Relaxed structures from a DFT study of the Σ83 (119)[1-10] symmetric tilt grain boundary in diamond-cubic Ge

They can include metastable forms and reference structures, such as a clean host or a free molecule. Learned potentials proposed many of the starting structures, and made any amorphous part.

One form of the boundary (Ge200), relaxed in r2SCAN:
200
Lattice="8.028 0 0 -2.007 18.2847 0 0 0 31.5253" pbc="T T T"
Ge 1.021 11.019 0.497
Ge 5.144 10.971 0.495
Ge 7.018 2.602 0.553
Ge 2.992 2.671 0.557
Ge 0.965 15.02 0.854
Ge 5.028 14.968 0.881
Ge 2.934 6.612 1.103
Ge 6.725 6.566 1.395
Ge 2.989 0.546 1.793
Ge 7.021 0.5 1.805
Ge 3.098 10.779 1.797
Ge -0.908 10.952 2.004
Ge 2.982 14.762 2.138
Ge 7 4.293 2.296
Ge 3.028 4.406 2.283
Ge -1.009 14.967 2.266
Ge 3.344 8.47 2.619
Ge 5.005 0.304 3.234
Ge 0.998 0.372 3.297
Ge 5.626 7.743 3.357
Ge 3.005 12.685 3.36
Ge -0.99 12.887 3.425
Ge 5.022 4.038 3.725
Ge 1.019 4.199 3.695
Ge -0.675 9.36 3.874
Ge 2.998 16.289 4.014
Ge 1.581 8.398 4.274
Ge -1.004 16.396 4.262
Ge 4.983 13.091 4.734
Ge 1.03 13.095 4.781
Ge 5.016 1.975 5.105
Ge 1.018 2.107 5.11
Ge 5.169 6.036 5.088
Ge 1.141 6.143 5.172
Ge 1.07 15.539 5.334
Ge 4.942 15.542 5.313
Ge 2.668 9.839 6.006
Ge 6.914 10.128 6.178
Ge 4.739 11.249 6.289
Ge 3.153 6.03 6.522
Ge 7.131 6.059 6.528
Ge 3.032 1.955 6.62
Ge 7.031 1.988 6.609
Ge 0.905 11.453 6.551
Ge 1.739 16.122 7.638
Ge 4.307 16.144 7.611
Ge 3.026 8.146 7.726
Ge 7.039 8.194 7.701
Ge 3.101 4.062 7.994
Ge 7.08 4.093 8.005
Ge 3.075 0.122 8.398
Ge 6.983 0.144 8.388
Ge 4.232 12.135 8.514
Ge 1.716 12.207 8.663
Ge 1.026 8.31 9.084
Ge 5.029 8.341 9.073
Ge 4.933 14.391 9.245
Ge 1.072 4.271 9.417
Ge 1.154 14.451 9.385
Ge 5.074 4.285 9.451
Ge 1.016 0.279 9.814
Ge 5.031 0.422 9.915
Ge 1.091 10.461 10.244
Ge 4.961 10.495 10.192
Ge 1.02 6.449 10.636
Ge 5.021 6.473 10.623
Ge -1.005 14.617 10.566
Ge 3.103 14.66 10.856
Ge 1.033 2.447 11.07
Ge 5.037 2.528 11.162
Ge -0.997 10.745 11.475
Ge -0.998 16.838 11.612
Ge 3.043 10.631 11.688
Ge 3.05 16.933 11.698
Ge 3.025 6.696 12.048
Ge 7.032 6.697 11.999
Ge -0.972 12.983 12.436
Ge 7.064 2.686 12.534
Ge 3.003 2.699 12.555
Ge 3.11 12.912 12.598
Ge 7.039 8.907 13.132
Ge 1.005 17.064 13.058
Ge 5.061 17.071 13.085
Ge 3.044 8.842 13.314
Ge 7.009 4.9 13.627
Ge 2.974 4.899 13.69
Ge 1.03 13.224 13.822
Ge 5.146 13.125 13.981
Ge 3.011 0.898 14.246
Ge 7.068 0.909 14.258
Ge 0.974 9.147 14.601
Ge 5.102 9.102 14.639
Ge 1.014 15.42 14.906
Ge 5.044 15.394 14.911
Ge 5.02 5.109 15.034
Ge 0.933 5.155 15.051
Ge 1.07 11.469 15.491
Ge 5.035 1.06 15.639
Ge 1.026 1.115 15.674
Ge 5.246 11.334 15.743
Ge 0.877 7.314 16.258
Ge 5 7.266 16.259
Ge 3.029 15.614 16.32
Ge -0.997 15.683 16.316
Ge 0.993 3.317 16.644
Ge 5.056 3.264 16.616
Ge 3.087 11.673 16.866
Ge -0.704 11.719 17.158
Ge 2.923 7.505 17.56
Ge 3.032 17.739 17.556
Ge -1 17.785 17.568
Ge 6.929 7.333 17.766
Ge 3.039 3.522 17.901
Ge 7.03 3.318 18.029
Ge 2.993 13.878 18.046
Ge -0.979 13.992 18.058
Ge 2.677 9.815 18.381
Ge 1.016 17.981 18.997
Ge 3.016 5.6 19.123
Ge 0.395 10.542 19.12
Ge 5.023 17.913 19.06
Ge 7.011 5.397 19.188
Ge 5.002 14.086 19.457
Ge 0.999 14.247 19.488
Ge 6.696 8.925 19.636
Ge 3.023 1.996 19.777
Ge 7.025 1.888 20.024
Ge 4.44 9.887 20.036
Ge 1.038 5.193 20.497
Ge 4.991 5.19 20.544
Ge 4.88 12.142 20.935
Ge 0.852 12.249 20.85
Ge 5.003 16.177 20.873
Ge 1.005 16.31 20.867
Ge 1.079 2.743 21.075
Ge 4.951 2.746 21.097
Ge 3.354 8.445 21.769
Ge -0.893 8.157 21.94
Ge 1.282 7.036 22.052
Ge 5.116 6.831 22.314
Ge -1.11 12.225 22.29
Ge 2.868 12.255 22.285
Ge -1.01 16.296 22.372
Ge 2.989 16.33 22.382
Ge 1.714 2.141 23.374
Ge 4.282 2.163 23.401
Ge -1.018 10.091 23.464
Ge 2.995 10.139 23.489
Ge -1.059 14.192 23.768
Ge 2.92 14.223 23.757
Ge -0.962 18.14 24.151
Ge 2.946 18.163 24.16
Ge 1.789 6.15 24.276
Ge 4.305 6.078 24.425
Ge 0.992 9.943 24.836
Ge 4.995 9.975 24.847
Ge 1.088 3.893 25.007
Ge 4.867 3.833 25.148
Ge 0.947 13.999 25.213
Ge 4.949 14.014 25.18
Ge 5.005 18.006 25.577
Ge 0.99 17.863 25.678
Ge 1.06 7.79 25.955
Ge 4.93 7.824 26.006
Ge 7.026 3.667 26.329
Ge 1 11.811 26.386
Ge 5.001 11.835 26.398
Ge 2.918 3.624 26.618
Ge 4.988 15.837 26.833
Ge 0.984 15.756 26.925
Ge 7.018 7.54 27.238
Ge 7.019 1.446 27.375
Ge 2.971 1.351 27.461
Ge 2.978 7.654 27.451
Ge -1.011 11.588 27.762
Ge 2.996 11.589 27.811
Ge 6.993 5.302 28.198
Ge -1.043 15.598 28.297
Ge 3.018 15.586 28.318
Ge 2.911 5.372 28.361
Ge 0.96 1.214 28.847
Ge 5.016 1.221 28.82
Ge -1.018 9.378 28.894
Ge 2.978 9.443 29.077
Ge -0.988 13.385 29.39
Ge 3.047 13.386 29.453
Ge 4.991 5.061 29.585
Ge 0.875 5.16 29.744
Ge -1.047 17.376 30.021
Ge 3.01 17.387 30.008
Ge 5.047 9.138 30.364
Ge 0.919 9.182 30.401
Ge 0.977 2.891 30.674
Ge 5.007 2.864 30.669
Ge 5.088 13.13 30.813
Ge 1.001 13.176 30.796
Ge 4.951 6.816 31.254
Ge 0.986 17.225 31.401
Ge 4.995 17.169 31.436
Ge 0.775 6.95 31.506

One form of the boundary (Ge200), relaxed in r2SCAN:
200
Lattice="8.028 0 0 -2.007 18.2847 0 0 0 31.6294" pbc="T T T"
Ge 0.834 11.035 0.375
Ge 4.89 11.027 0.398
Ge 2.898 2.712 0.542
Ge 6.932 2.704 0.556
Ge 0.962 15.018 0.824
Ge 5.034 15.007 0.844
Ge 2.725 6.709 1.168
Ge 6.759 6.716 1.202
Ge 2.951 0.571 1.774
Ge 6.986 0.565 1.788
Ge -1.15 10.82 1.804
Ge 2.852 10.79 1.755
Ge 3.006 14.786 2.108
Ge -0.995 14.828 2.231
Ge 2.882 4.466 2.267
Ge 6.906 4.461 2.274
Ge 2.575 8.568 2.796
Ge 6.62 8.579 2.809
Ge 4.975 0.337 3.222
Ge 0.969 0.336 3.272
Ge 2.998 12.687 3.305
Ge -1.01 12.699 3.376
Ge 0.897 4.214 3.701
Ge 4.911 4.19 3.681
Ge 3.006 16.293 4.002
Ge 4.55 8.325 4.172
Ge -0.992 16.319 4.201
Ge 0.517 8.395 4.251
Ge 1.044 13.019 4.717
Ge 5.011 13.019 4.72
Ge 0.974 2.08 5.09
Ge 4.984 2.063 5.061
Ge 0.891 6.137 5.214
Ge 4.909 6.102 5.19
Ge 1.084 15.481 5.306
Ge 4.969 15.488 5.272
Ge 3.608 9.802 5.968
Ge -0.445 9.884 6.146
Ge 1.551 11.243 6.303
Ge 5.452 11.312 6.409
Ge 3.012 1.948 6.594
Ge 6.999 1.964 6.591
Ge 2.94 5.985 6.581
Ge 6.94 6.004 6.593
Ge 1.808 16.084 7.598
Ge 4.385 16.09 7.589
Ge 3.157 8.125 7.709
Ge -0.879 8.123 7.783
Ge 3.013 4.014 8.024
Ge 7.015 4.027 8.029
Ge 3.126 0.085 8.37
Ge 7.02 0.1 8.363
Ge 2.067 12.121 8.494
Ge 4.618 12.151 8.562
Ge 1.166 8.29 9.086
Ge 5.127 8.308 9.114
Ge 1.298 14.34 9.272
Ge 5.088 14.422 9.309
Ge 1.024 4.214 9.444
Ge 5.031 4.233 9.461
Ge 1.068 0.234 9.795
Ge 5.081 0.37 9.908
Ge 1.263 10.476 10.153
Ge 5.134 10.466 10.236
Ge 1.145 6.407 10.622
Ge 5.135 6.421 10.634
Ge -0.816 14.574 10.572
Ge 3.173 14.622 10.826
Ge 1.059 2.386 11.084
Ge 5.069 2.47 11.166
Ge -0.803 10.723 11.46
Ge -0.884 16.801 11.617
Ge 3.17 10.621 11.654
Ge 3.105 16.884 11.703
Ge 3.137 6.635 12.037
Ge 7.161 6.661 11.992
Ge 7.108 2.64 12.546
Ge -0.818 12.944 12.46
Ge 3.05 2.632 12.558
Ge 3.188 12.895 12.573
Ge -0.831 8.878 13.108
Ge 1.084 17.031 13.105
Ge 5.138 17.019 13.077
Ge 3.162 8.803 13.243
Ge 7.148 4.863 13.626
Ge 3.105 4.836 13.668
Ge 1.168 13.14 13.916
Ge 5.228 13.135 13.898
Ge 3.047 0.868 14.29
Ge 7.097 0.86 14.267
Ge 1.135 9.081 14.576
Ge 5.211 9.082 14.554
Ge 1.105 15.364 14.949
Ge 5.136 15.359 14.927
Ge 1.094 5.089 15.039
Ge 5.145 5.073 15.013
Ge 1.239 11.341 15.602
Ge 5.29 11.343 15.582
Ge 5.074 1.042 15.676
Ge 1.041 1.059 15.706
Ge 5.187 7.25 16.19
Ge 1.131 7.258 16.212
Ge -0.911 15.581 16.37
Ge 3.123 15.573 16.357
Ge 5.059 3.267 16.638
Ge 0.987 3.278 16.658
Ge -0.738 11.569 17.017
Ge 3.296 11.575 16.982
Ge 3.169 7.494 17.569
Ge 7.171 7.465 17.619
Ge -0.965 17.72 17.603
Ge 3.07 17.714 17.588
Ge 3.015 3.498 17.922
Ge 7.016 3.456 18.046
Ge -0.885 13.824 18.088
Ge 3.139 13.819 18.082
Ge -0.599 9.705 18.623
Ge 3.446 9.717 18.61
Ge 1.046 17.948 19.037
Ge 3.023 5.598 19.12
Ge 5.052 17.948 19.087
Ge 7.031 5.586 19.191
Ge 1.11 14.095 19.496
Ge 5.124 14.07 19.516
Ge 3.015 1.992 19.817
Ge 7.013 1.965 20.016
Ge 1.471 9.96 19.987
Ge 5.504 9.89 20.065
Ge 1.01 5.266 20.535
Ge 4.977 5.266 20.531
Ge 1.037 16.222 20.876
Ge 5.047 16.205 20.905
Ge 5.13 12.147 21.029
Ge 1.112 12.183 21.004
Ge 1.052 2.797 21.086
Ge 4.937 2.803 21.121
Ge 2.413 8.483 21.782
Ge 6.466 8.401 21.961
Ge 4.47 7.042 22.118
Ge 0.569 6.973 22.224
Ge -0.919 12.281 22.407
Ge 3.081 12.3 22.396
Ge -0.978 16.321 22.406
Ge 3.009 16.337 22.409
Ge 1.636 2.194 23.403
Ge 4.213 2.201 23.413
Ge 2.864 10.16 23.524
Ge 6.9 10.162 23.598
Ge -0.994 14.258 23.844
Ge 3.008 14.271 23.839
Ge -0.999 18.185 24.178
Ge 2.895 18.199 24.185
Ge 3.954 6.164 24.309
Ge 1.403 6.134 24.377
Ge 0.894 9.977 24.928
Ge 4.855 9.994 24.901
Ge 0.933 3.862 25.124
Ge 4.723 3.945 25.087
Ge 0.99 14.051 25.276
Ge 4.997 14.071 25.259
Ge 4.953 18.05 25.61
Ge 0.94 17.915 25.722
Ge 4.758 7.809 25.968
Ge 0.887 7.819 26.05
Ge 6.837 3.711 26.387
Ge 0.886 11.864 26.449
Ge 4.876 11.878 26.437
Ge 2.848 3.663 26.641
Ge 4.962 15.898 26.899
Ge 0.952 15.815 26.981
Ge 6.824 7.562 27.275
Ge 6.905 1.484 27.432
Ge 2.916 1.401 27.518
Ge 2.851 7.664 27.469
Ge -1.139 11.624 27.806
Ge 2.884 11.65 27.852
Ge 6.839 5.341 28.274
Ge 2.833 5.39 28.388
Ge -1.087 15.645 28.361
Ge 2.971 15.653 28.372
Ge 0.883 1.266 28.892
Ge 4.937 1.254 28.919
Ge 6.852 9.407 28.923
Ge 2.859 9.482 29.058
Ge -1.127 13.422 29.441
Ge 2.916 13.449 29.483
Ge 4.853 5.145 29.73
Ge 0.793 5.15 29.712
Ge -1.076 17.424 30.081
Ge 2.974 17.416 30.105
Ge 0.81 9.203 30.368
Ge 4.886 9.204 30.39
Ge 0.885 2.926 30.742
Ge 4.916 2.921 30.763
Ge 0.876 13.212 30.827
Ge 4.927 13.195 30.854
Ge 0.731 6.941 31.397
Ge 4.782 6.944 31.417
Ge 0.947 17.243 31.491
Ge 4.98 17.226 31.521

One form of the boundary (Ge192), relaxed in r2SCAN:
192
Lattice="8.028 0 0 -2.007 18.2847 0 0 0 30.3843" pbc="T T T"
Ge 2.764 4.898 0.073
Ge 6.776 4.908 0.078
Ge 2.956 15.294 0.246
Ge -1.07 15.281 0.254
Ge 2.86 9.003 0.705
Ge 6.875 8.999 0.692
Ge 0.907 0.776 0.886
Ge 4.936 0.763 0.903
Ge -1.059 13.041 1.177
Ge 3.026 13.054 1.193
Ge 0.738 4.69 1.493
Ge 4.742 4.698 1.499
Ge 0.846 8.791 2.091
Ge 4.868 8.791 2.1
Ge -1.07 16.908 2.131
Ge 2.965 16.901 2.141
Ge 0.99 12.798 2.451
Ge 0.889 2.482 2.634
Ge 4.908 2.487 2.639
Ge 5.02 12.875 2.582
Ge 0.587 6.564 3.112
Ge 4.58 6.567 3.13
Ge 0.985 10.687 3.644
Ge 0.956 16.659 3.574
Ge 4.977 16.651 3.623
Ge 5.011 10.71 3.654
Ge 2.911 2.228 4.047
Ge 6.932 2.21 4.052
Ge 0.987 14.313 4.344
Ge 6.554 6.334 4.51
Ge 2.509 6.398 4.571
Ge 5.023 14.345 4.556
Ge -0.98 11.024 5.043
Ge 3.014 11.02 5.018
Ge 2.982 0.09 5.418
Ge 7.001 0.087 5.441
Ge 6.921 4.125 5.548
Ge 2.897 4.153 5.554
Ge -0.933 13.488 5.648
Ge 2.953 13.492 5.606
Ge 5.608 7.821 6.317
Ge 1.553 7.881 6.491
Ge 3.538 9.264 6.63
Ge -0.563 9.328 6.743
Ge 0.927 4.012 6.939
Ge 4.942 4.005 6.923
Ge -0.998 18.246 6.942
Ge 2.995 18.248 6.933
Ge 2.379 14.08 7.928
Ge -0.216 14.078 7.952
Ge 1.133 6.122 8.141
Ge 5.162 6.136 8.067
Ge 1.002 2.03 8.362
Ge 5.011 2.029 8.353
Ge -0.87 16.377 8.711
Ge 3.023 16.379 8.698
Ge 4.054 10.2 8.806
Ge 6.626 10.202 8.884
Ge 3.169 6.309 9.454
Ge 7.136 6.301 9.474
Ge 3.188 12.404 9.602
Ge -0.816 12.433 9.708
Ge 3.031 2.239 9.779
Ge 7.036 2.228 9.771
Ge 5.101 16.534 10.138
Ge 1.093 16.654 10.235
Ge -0.908 8.493 10.538
Ge 3.256 8.532 10.45
Ge 3.14 4.403 10.987
Ge 7.135 4.389 10.992
Ge 1.205 12.543 11.096
Ge 5.168 12.748 11.062
Ge 7.07 0.405 11.399
Ge 3.063 0.476 11.477
Ge 1.185 8.757 11.752
Ge 5.158 8.658 11.948
Ge 1.184 14.865 12.006
Ge 5.177 14.95 12.082
Ge 1.124 4.612 12.372
Ge 5.136 4.603 12.401
Ge 1.04 0.648 12.847
Ge 5.161 10.952 12.825
Ge 5.089 0.647 12.857
Ge 1.164 10.909 12.906
Ge 1.146 6.881 13.347
Ge 5.138 6.812 13.504
Ge -0.803 15.1 13.48
Ge 3.167 15.12 13.494
Ge 1.064 2.793 14.034
Ge 5.095 2.786 14.05
Ge -0.867 11.141 14.247
Ge 3.181 11.139 14.266
Ge -0.9 17.271 14.653
Ge 3.095 17.284 14.672
Ge 3.097 7.072 14.798
Ge 7.194 7.083 14.776
Ge -0.755 13.376 15.271
Ge 3.257 13.387 15.265
Ge 3.065 2.991 15.438
Ge 7.091 3.004 15.446
Ge -0.854 9.286 15.884
Ge 3.161 9.281 15.898
Ge 1.085 17.522 16.095
Ge 5.114 17.509 16.079
Ge 2.995 5.231 16.385
Ge 7.081 5.244 16.369
Ge 1.279 13.587 16.691
Ge 5.283 13.594 16.686
Ge 3.056 1.384 17.333
Ge 7.091 1.377 17.323
Ge 1.153 9.494 17.292
Ge 5.175 9.493 17.284
Ge 5.031 5.487 17.643
Ge 1.001 5.409 17.774
Ge 1.113 15.798 17.832
Ge 5.132 15.803 17.826
Ge 1.441 11.717 18.323
Ge 5.434 11.721 18.305
Ge 1.044 1.634 18.815
Ge 5.066 1.625 18.767
Ge 1.01 7.575 18.847
Ge 5.036 7.598 18.836
Ge -0.911 16.075 19.244
Ge 3.11 16.056 19.239
Ge 5.034 3.972 19.536
Ge 0.999 3.939 19.748
Ge -0.533 11.95 19.702
Ge 3.512 11.887 19.763
Ge 3.007 7.265 20.21
Ge 7.001 7.26 20.236
Ge -0.98 18.197 20.633
Ge 3.039 18.195 20.61
Ge 3.124 14.132 20.746
Ge -0.9 14.16 20.74
Ge 3.068 4.793 20.798
Ge 6.954 4.797 20.84
Ge 0.413 10.464 21.509
Ge 4.468 10.404 21.683
Ge 2.483 9.021 21.822
Ge 6.584 8.957 21.935
Ge 3.026 0.037 22.125
Ge 7.019 0.039 22.134
Ge 1.079 14.279 22.115
Ge 5.095 14.272 22.131
Ge 3.642 4.204 23.12
Ge 6.237 4.207 23.144
Ge 0.859 12.149 23.259
Ge 4.888 12.162 23.333
Ge 1.01 16.256 23.545
Ge 5.019 16.255 23.555
Ge 2.998 1.905 23.89
Ge 6.891 1.908 23.903
Ge 1.967 8.085 23.998
Ge -0.605 8.082 24.076
Ge 2.852 11.976 24.646
Ge -1.115 11.983 24.666
Ge 2.833 5.881 24.795
Ge 6.837 5.852 24.9
Ge 2.99 16.046 24.971
Ge -1.015 16.056 24.963
Ge 0.92 1.751 25.33
Ge 4.928 1.63 25.427
Ge 2.765 9.753 25.642
Ge 6.929 9.791 25.73
Ge -1.114 13.896 26.185
Ge 2.881 13.882 26.179
Ge 0.853 5.537 26.254
Ge 4.816 5.742 26.288
Ge -1.049 17.88 26.591
Ge 2.958 17.809 26.669
Ge 4.836 9.528 26.944
Ge 0.863 9.627 27.14
Ge 4.837 3.419 27.198
Ge 0.844 3.335 27.274
Ge 0.885 13.682 27.593
Ge 4.897 13.673 27.564
Ge 0.86 7.332 28.017
Ge 0.932 17.638 28.049
Ge 4.981 17.637 28.039
Ge 4.857 7.376 28.098
Ge 4.875 11.403 28.539
Ge 2.854 3.164 28.686
Ge 6.824 3.185 28.672
Ge 0.883 11.473 28.696
Ge 0.926 15.499 29.242
Ge 4.957 15.492 29.226
Ge 6.888 7.144 29.439
Ge 2.84 7.146 29.458
Ge 6.921 1.013 29.845
Ge 2.926 1.001 29.864
Ge -1.173 11.202 29.968
Ge 2.924 11.213 29.991

One form of the boundary (Ge200), relaxed in r2SCAN:
200
Lattice="8.028 0 0 2.007 18.2847 0 0 0 31.3866" pbc="T T T"
Ge 2.968 17.202 0.523
Ge 2.566 6.879 0.61
Ge 6.539 6.87 0.587
Ge 6.969 17.175 0.553
Ge 0.907 2.618 1.188
Ge 4.908 2.605 1.199
Ge 3.061 10.979 1.21
Ge 7.023 10.956 1.219
Ge 3.045 15.004 1.501
Ge 7.001 14.976 1.512
Ge 8.477 6.532 2.021
Ge 4.492 6.538 2.057
Ge 0.965 0.512 2.44
Ge 4.961 0.503 2.449
Ge 9.094 10.876 2.601
Ge 5.075 10.913 2.669
Ge 9.048 14.87 2.777
Ge 5.031 14.932 2.902
Ge 0.879 4.276 2.963
Ge 4.893 4.267 2.963
Ge 2.978 0.326 3.933
Ge 6.992 0.331 3.884
Ge 3.561 7.764 4.05
Ge 7.526 7.765 4.034
Ge 9.042 12.835 4.008
Ge 5.025 12.865 4.074
Ge 1.475 9.105 4.252
Ge 2.927 4.016 4.379
Ge 6.936 4.011 4.372
Ge 5.471 9.188 4.378
Ge 9.052 16.34 4.68
Ge 5.048 16.374 4.884
Ge 3.008 13.141 5.403
Ge 7.069 13.142 5.397
Ge 3.169 6.012 5.717
Ge 7.177 6.01 5.709
Ge 2.997 1.987 5.785
Ge 7.011 1.974 5.76
Ge 2.983 15.575 5.955
Ge 7.125 15.569 5.982
Ge 1.318 9.977 6.523
Ge 5.307 10.07 6.712
Ge 3.225 11.389 7.048
Ge 7.354 11.359 7.001
Ge 1.151 6.03 7.094
Ge 5.169 6.05 7.106
Ge 1.005 1.956 7.265
Ge 5.044 1.954 7.27
Ge 1.149 8.184 8.213
Ge 5.159 8.187 8.284
Ge 2.384 16.147 8.26
Ge 7.84 16.145 8.271
Ge 1.116 4.089 8.605
Ge 5.14 4.095 8.61
Ge 1.007 0.144 9.038
Ge 5.141 0.135 9.044
Ge 2.494 12.179 9.217
Ge 7.983 12.172 9.182
Ge 3.128 8.338 9.632
Ge 7.19 8.35 9.626
Ge 3.074 14.436 9.933
Ge 7.315 14.402 9.939
Ge 3.125 4.289 10.034
Ge 7.145 4.311 10.048
Ge 3.077 0.292 10.442
Ge 7.095 0.435 10.557
Ge 3.114 10.463 10.835
Ge 7.268 10.481 10.806
Ge 3.128 6.489 11.215
Ge 7.167 6.508 11.215
Ge 5.202 14.607 11.199
Ge 9.217 14.663 11.465
Ge 3.082 2.468 11.688
Ge 7.1 2.559 11.771
Ge 5.195 10.736 12.095
Ge 5.121 16.838 12.218
Ge 1.169 10.624 12.288
Ge 9.132 16.931 12.309
Ge 1.133 6.717 12.644
Ge 5.146 6.744 12.597
Ge 5.06 2.723 13.15
Ge 5.276 12.964 13.077
Ge 1.089 2.715 13.161
Ge 9.295 12.908 13.19
Ge 3.13 17.066 13.67
Ge 7.099 17.066 13.664
Ge 5.189 8.932 13.79
Ge 1.167 8.854 13.93
Ge 5.032 4.949 14.239
Ge 1.041 4.92 14.284
Ge 7.287 13.143 14.532
Ge 3.319 13.157 14.527
Ge 1.081 0.905 14.842
Ge 5.057 0.906 14.831
Ge 7.164 9.145 15.275
Ge 3.215 9.15 15.265
Ge 3.137 15.407 15.498
Ge 7.135 15.398 15.488
Ge 7.013 5.158 15.643
Ge 3.039 5.188 15.658
Ge 3.066 1.11 16.247
Ge 7.067 1.082 16.216
Ge 3.496 11.415 16.281
Ge 7.469 11.405 16.304
Ge 3.012 7.329 16.912
Ge 6.974 7.306 16.903
Ge 5.127 15.679 16.892
Ge 9.128 15.666 16.881
Ge 3.034 3.309 17.205
Ge 6.99 3.281 17.194
Ge 1.558 11.752 17.714
Ge 5.543 11.747 17.751
Ge 5.074 17.781 18.142
Ge 9.07 17.772 18.134
Ge 0.941 7.408 18.295
Ge 4.96 7.372 18.362
Ge 0.987 3.415 18.471
Ge 5.004 3.353 18.595
Ge 5.142 14.018 18.657
Ge 9.156 14.009 18.657
Ge 3.043 17.954 19.577
Ge 7.057 17.958 19.626
Ge 0.993 5.45 19.702
Ge 2.509 10.52 19.727
Ge 6.474 10.52 19.743
Ge 5.01 5.42 19.768
Ge 8.56 9.179 19.945
Ge 4.564 9.097 20.072
Ge 3.099 14.274 20.066
Ge 7.108 14.268 20.072
Ge 0.983 1.945 20.373
Ge 4.987 1.911 20.577
Ge 2.966 5.143 21.091
Ge 7.027 5.144 21.096
Ge 2.858 12.275 21.402
Ge 6.866 12.273 21.41
Ge 3.024 16.31 21.453
Ge 7.038 16.298 21.478
Ge 7.052 2.71 21.648
Ge 2.91 2.716 21.676
Ge 8.717 8.308 22.216
Ge 4.728 8.215 22.405
Ge 2.681 6.925 22.694
Ge 6.81 6.896 22.742
Ge 4.866 12.235 22.8
Ge 8.884 12.254 22.787
Ge 4.991 16.33 22.963
Ge 9.03 16.329 22.958
Ge 8.886 10.101 23.906
Ge 2.195 2.14 23.964
Ge 7.651 2.137 23.953
Ge 4.876 10.098 23.977
Ge 4.895 14.189 24.303
Ge 8.919 14.196 24.298
Ge 4.894 18.15 24.738
Ge 9.028 18.141 24.732
Ge 2.052 6.113 24.875
Ge 7.541 6.106 24.91
Ge 2.845 9.935 25.32
Ge 6.907 9.947 25.325
Ge 6.961 3.849 25.626
Ge 2.72 3.882 25.632
Ge 2.89 13.973 25.741
Ge 6.91 13.996 25.728
Ge 6.958 17.993 26.136
Ge 2.94 17.85 26.25
Ge 2.767 7.803 26.5
Ge 6.921 7.822 26.528
Ge 4.833 3.678 26.892
Ge 2.868 11.777 26.908
Ge 6.907 11.796 26.909
Ge 0.818 3.622 27.159
Ge 6.953 15.816 27.381
Ge 2.935 15.726 27.464
Ge 4.84 7.549 27.788
Ge 4.914 1.447 27.912
Ge 0.903 1.353 28.002
Ge 8.866 7.66 27.981
Ge 4.889 11.541 28.291
Ge 8.903 11.567 28.337
Ge 4.759 5.321 28.77
Ge 4.975 15.562 28.843
Ge 0.74 5.376 28.883
Ge 8.946 15.569 28.854
Ge 2.936 1.219 29.358
Ge 6.905 1.218 29.363
Ge 4.846 9.353 29.483
Ge 8.868 9.431 29.623
Ge 5.003 13.336 29.932
Ge 8.994 13.364 29.977
Ge 2.748 5.141 30.225
Ge 6.716 5.128 30.221
Ge 4.978 17.378 30.524
Ge 8.954 17.379 30.536
Ge 2.871 9.14 30.969
Ge 6.82 9.134 30.958
Ge 2.9 2.887 31.181
Ge 6.898 2.878 31.191
Ge 3.022 13.127 31.336
Ge 6.996 13.097 31.352
